Relaxed structures: Pm-3m PrMg(100) on Pmn21 Cu2MgSiS4(010)

6 cells of PrMg(100) on 2 of Cu2MgSiS4(010), with [010] along [100]; the film is strained by +4.9% and −4.0% in the plane and −1.1% along its normal. The learned potential PET-MAD placed the film on the substrate, for up to three pairs of terminations. DFT then relaxed up to 6 Å on each side of the interface, with the rest of the substrate held and the rest of the film rigid, and the same atoms of each slab alone.

The interface (24 Cu, 30 Mg, 18 Pr, 48 S and 12 Si atoms), relaxed in r2SCAN+rVV10:
132
Lattice="0 7.5068 0 -12.3078 0 0 0 0 43.2" pbc="T T F"
S -11.566 1.722 7.065
S -5.412 1.722 7.065
S -11.565 5.784 7.067
S -5.412 5.784 7.067
Cu -9.486 1.859 7.784
Cu -3.332 1.859 7.784
Cu -9.486 5.642 7.788
Cu -3.332 5.642 7.788
S -8.265 7.505 7.974
S -2.111 7.505 7.974
Si -12.256 0 8.102
Si -6.102 0 8.102
Mg -12.175 3.753 8.298
Mg -6.021 3.753 8.298
S -8.511 3.752 8.45
S -2.358 3.752 8.45
S -11.631 0.004 10.178
S -5.477 0.004 10.178
Mg -9.168 0.002 10.277
Mg -3.014 0.002 10.277
Si -9.186 3.755 10.488
Si -3.032 3.755 10.488
S -11.319 3.755 10.591
S -5.166 3.755 10.591
Cu -12.298 1.832 11.356
Cu -6.144 1.832 11.356
Cu -12.299 5.68 11.354
Cu -6.145 5.68 11.354
S -8.417 2.024 11.483
S -2.263 2.024 11.483
S -8.418 5.487 11.481
S -2.264 5.487 11.481
S -11.506 1.72 13.527
S -5.353 1.72 13.527
S -11.506 5.787 13.527
S -5.353 5.787 13.527
Cu -9.239 1.895 13.629
Cu -3.085 1.895 13.629
Cu -9.239 5.612 13.629
Cu -3.085 5.612 13.629
S -8.243 0 14.444
S -2.09 0 14.444
Si -12.261 0 14.55
Si -6.107 0 14.55
Mg -12.248 3.753 14.694
Mg -6.094 3.753 14.694
S -8.546 3.753 14.789
S -2.392 3.753 14.789
S -11.623 0 16.59
S -5.469 0 16.59
Mg -9.171 0 16.685
Mg -3.017 0 16.685
Si -9.184 3.753 16.829
Si -3.03 3.753 16.829
S -11.32 3.753 16.936
S -5.167 3.753 16.936
Cu -6.162 1.858 17.75
Cu -0.008 1.858 17.75
Cu -6.162 5.648 17.75
Cu -0.008 5.648 17.75
S -8.43 2.034 17.853
S -2.276 2.034 17.853
S -8.43 5.473 17.853
S -2.276 5.473 17.853
S -11.523 1.713 19.889
S -11.523 5.793 19.889
S -5.392 1.72 19.978
Cu -9.255 1.794 19.988
Cu -3.131 1.968 20.005
Cu -3.131 5.538 20.005
Cu -9.255 5.713 19.988
S -5.392 5.786 19.978
S -2.174 0 20.673
S -8.242 0 20.944
Si -0.045 -0.001 20.874
S -8.566 3.753 20.95
Si -6.082 -0.001 21.089
Mg -12.195 3.753 21.106
Mg -6.105 3.753 21.168
S -2.349 3.753 21.239
S -11.892 0 22.912
Mg -2.778 0 22.983
Si -9.125 3.753 22.977
Mg -9.499 0 23.088
S -5.323 0 23.131
S -11.21 3.752 23.334
Si -2.994 3.753 23.278
S -5.118 3.753 23.437
S -8.243 2.039 23.927
S -8.243 5.467 23.927
S -2.318 2.02 24.459
S -2.318 5.486 24.459
Cu -6.059 1.812 24.8
Cu -6.06 5.695 24.799
Cu -10.273 1.894 25.255
Cu -10.272 5.614 25.256
Pr -0.12 0 25.898
Pr -0.142 3.753 26.025
Pr -4.126 -0.001 26.118
Pr -4.18 3.754 26.246
Pr -8.294 0 26.321
Pr -8.036 3.753 26.354
Mg -10.395 1.945 27.999
Mg -10.394 5.561 27.999
Mg -6.127 1.778 28.151
Mg -2.07 1.838 28.235
Mg -6.127 5.729 28.151
Mg -2.07 5.668 28.235
Pr -12.273 0 30.013
Pr -8.307 0 29.983
Pr -8.243 3.753 30.001
Pr -4.183 3.753 30.033
Pr -4.132 0 30.102
Pr -0.038 3.753 30.058
Mg -10.294 1.876 31.946
Mg -6.191 1.876 31.946
Mg -2.089 1.876 31.946
Mg -10.294 5.63 31.946
Mg -6.191 5.63 31.946
Mg -2.089 5.63 31.946
Pr -8.246 0 33.976
Pr -4.143 0 33.976
Pr -0.04 0 33.976
Pr -8.246 3.753 33.976
Pr -4.143 3.753 33.976
Pr -0.04 3.753 33.976
Mg -10.295 1.874 35.98
Mg -6.192 1.874 35.98
Mg -2.09 1.874 35.98
Mg -10.295 5.627 35.98
Mg -6.192 5.627 35.98
Mg -2.09 5.627 35.98

The strained slab of Pm-3m PrMg(100) alone (18 Mg and 18 Pr atoms), relaxed in r2SCAN+rVV10:
36
Lattice="0 7.5068 0 -12.3078 0 0 0 0 23.04" pbc="T T F"
Pr -8.277 0.006 6.68
Pr -4.173 0.004 6.678
Pr -0.073 0.004 6.679
Pr -8.275 3.757 6.681
Pr -4.173 3.757 6.682
Pr -0.074 3.759 6.681
Mg -10.329 1.881 8.538
Mg -6.223 1.879 8.54
Mg -2.123 1.879 8.543
Mg -10.329 5.635 8.539
Mg -6.223 5.637 8.541
Mg -2.123 5.637 8.544
Pr -8.277 0.004 10.469
Pr -4.174 0.004 10.472
Pr -0.07 0.003 10.47
Pr -8.276 3.757 10.467
Pr -4.174 3.758 10.469
Pr -0.071 3.757 10.469
Mg -10.328 1.88 12.416
Mg -6.225 1.88 12.416
Mg -2.123 1.88 12.416
Mg -10.328 5.634 12.416
Mg -6.225 5.634 12.416
Mg -2.123 5.634 12.416
Pr -8.28 0.004 14.446
Pr -4.177 0.004 14.446
Pr -0.074 0.004 14.446
Pr -8.28 3.757 14.446
Pr -4.177 3.757 14.446
Pr -0.074 3.757 14.446
Mg -10.329 1.878 16.45
Mg -6.226 1.878 16.45
Mg -2.124 1.878 16.45
Mg -10.329 5.631 16.45
Mg -6.226 5.631 16.45
Mg -2.124 5.631 16.45

The interface (24 Cu, 30 Mg, 18 Pr, 48 S and 12 Si atoms), relaxed in r2SCAN+rVV10:
132
Lattice="0 7.5068 0 -12.3078 0 0 0 0 43.2" pbc="T T F"
S -11.566 1.722 7.347
S -5.412 1.722 7.347
S -11.565 5.784 7.35
S -5.412 5.784 7.35
Cu -9.486 1.859 8.066
Cu -3.332 1.859 8.066
Cu -9.486 5.642 8.07
Cu -3.332 5.642 8.07
S -8.265 7.505 8.256
S -2.111 7.505 8.256
Si -12.256 0 8.384
Si -6.102 0 8.384
Mg -12.175 3.753 8.58
Mg -6.021 3.753 8.58
S -8.511 3.752 8.732
S -2.358 3.752 8.732
S -11.631 0.004 10.46
S -5.477 0.004 10.46
Mg -9.168 0.002 10.559
Mg -3.014 0.002 10.559
Si -9.186 3.755 10.771
Si -3.032 3.755 10.771
S -11.319 3.755 10.873
S -5.166 3.755 10.873
Cu -12.298 1.832 11.638
Cu -6.144 1.832 11.638
Cu -12.299 5.68 11.636
Cu -6.145 5.68 11.636
S -8.417 2.024 11.765
S -2.263 2.024 11.765
S -8.418 5.487 11.763
S -2.264 5.487 11.763
S -11.506 1.72 13.809
S -5.353 1.72 13.809
S -11.506 5.787 13.809
S -5.353 5.787 13.809
Cu -9.239 1.895 13.911
Cu -3.085 1.895 13.911
Cu -9.239 5.612 13.911
Cu -3.085 5.612 13.911
S -8.243 0 14.726
S -2.09 0 14.726
Si -12.261 0 14.832
Si -6.107 0 14.832
Mg -12.248 3.753 14.976
Mg -6.094 3.753 14.976
S -8.546 3.753 15.072
S -2.392 3.753 15.072
S -11.623 0 16.872
S -5.469 0 16.872
Mg -9.171 0 16.967
Mg -3.017 0 16.967
Si -9.184 3.753 17.111
Si -3.03 3.753 17.111
S -11.32 3.753 17.218
S -5.167 3.753 17.218
Cu -6.162 1.858 18.032
Cu -0.008 1.858 18.032
Cu -6.162 5.648 18.032
Cu -0.008 5.648 18.032
S -8.43 2.034 18.135
S -2.276 2.034 18.135
S -8.43 5.473 18.135
S -2.276 5.473 18.135
S -11.516 1.699 20.192
S -5.365 1.731 20.202
S -11.503 5.792 20.198
S -5.375 5.783 20.215
Cu -9.257 1.828 20.267
Cu -3.103 1.913 20.294
Cu -9.23 5.628 20.29
Cu -3.116 5.623 20.281
S -2.108 0.006 21.085
S -8.217 7.499 21.102
Si -12.283 7.499 21.235
Si -6.063 0.009 21.299
Mg -12.265 3.747 21.314
S -8.58 3.709 21.354
Mg -6.103 3.749 21.423
S -2.394 3.781 21.45
Mg -9.213 0.02 23.297
S -5.471 0.084 23.316
Mg -3.032 0.132 23.307
S -11.67 7.505 23.309
Si -9.212 3.749 23.379
Si -2.997 3.863 23.494
S -11.366 3.682 23.576
S -5.108 3.842 23.66
S -8.299 5.45 24.274
Cu -0.05 5.585 24.447
S -8.57 2.055 24.529
S -2.249 2.136 24.58
S -2.303 5.593 24.584
Cu -12.252 1.679 24.957
Cu -6.148 5.265 25.355
Cu -6.65 1.561 25.735
Mg -4.613 3.22 26.151
Mg -11.531 3.818 26.272
Mg -4.707 7.306 26.265
Mg -11.59 7.104 26.395
Mg -8.048 3.744 26.557
Mg -8.001 6.895 26.643
Pr -1.785 1.683 27.6
Pr -1.98 5.417 27.684
Pr -10.066 1.647 28.253
Pr -5.925 5.273 28.528
Pr -5.996 1.602 28.561
Pr -10.15 5.387 28.655
Mg -0.104 3.446 30.016
Mg -0.114 7.33 29.974
Mg -3.64 3.436 30.058
Mg -3.679 7.287 30.055
Mg -8.064 3.446 30.333
Mg -8.039 7.263 30.32
Pr -10.099 1.611 32.154
Pr -5.996 1.611 32.154
Pr -1.894 1.611 32.154
Pr -10.099 5.365 32.154
Pr -5.996 5.365 32.154
Pr -1.894 5.365 32.154
Mg -12.147 3.487 34.122
Mg -8.044 3.487 34.122
Mg -3.942 3.487 34.122
Mg -12.147 7.241 34.122
Mg -8.044 7.241 34.122
Mg -3.942 7.241 34.122
Pr -10.098 1.609 35.981
Pr -5.995 1.609 35.981
Pr -1.892 1.609 35.981
Pr -10.098 5.363 35.981
Pr -5.995 5.363 35.981
Pr -1.892 5.363 35.981

The strained slab of Pm-3m PrMg(100) alone (18 Mg and 18 Pr atoms), relaxed in r2SCAN+rVV10:
36
Lattice="0 7.5068 0 -12.3078 0 0 0 0 23.04" pbc="T T F"
Mg -12.092 3.463 6.726
Mg -7.987 3.466 6.726
Mg -3.884 3.462 6.727
Mg -12.093 7.223 6.728
Mg -7.985 7.22 6.727
Mg -3.884 7.224 6.729
Pr -10.038 1.591 8.738
Pr -5.937 1.591 8.739
Pr -1.833 1.591 8.74
Pr -10.039 5.342 8.736
Pr -5.936 5.342 8.737
Pr -1.833 5.342 8.738
Mg -12.089 3.467 10.68
Mg -7.988 3.468 10.679
Mg -3.885 3.467 10.68
Mg -12.089 7.219 10.679
Mg -7.988 7.218 10.678
Mg -3.885 7.22 10.678
Pr -10.039 1.59 12.626
Pr -5.936 1.59 12.626
Pr -1.834 1.59 12.626
Pr -10.039 5.344 12.626
Pr -5.936 5.344 12.626
Pr -1.834 5.344 12.626
Mg -12.087 3.466 14.594
Mg -7.984 3.466 14.594
Mg -3.882 3.466 14.594
Mg -12.087 7.219 14.594
Mg -7.984 7.219 14.594
Mg -3.882 7.219 14.594
Pr -10.038 1.588 16.453
Pr -5.935 1.588 16.453
Pr -1.832 1.588 16.453
Pr -10.038 5.341 16.453
Pr -5.935 5.341 16.453
Pr -1.832 5.341 16.453
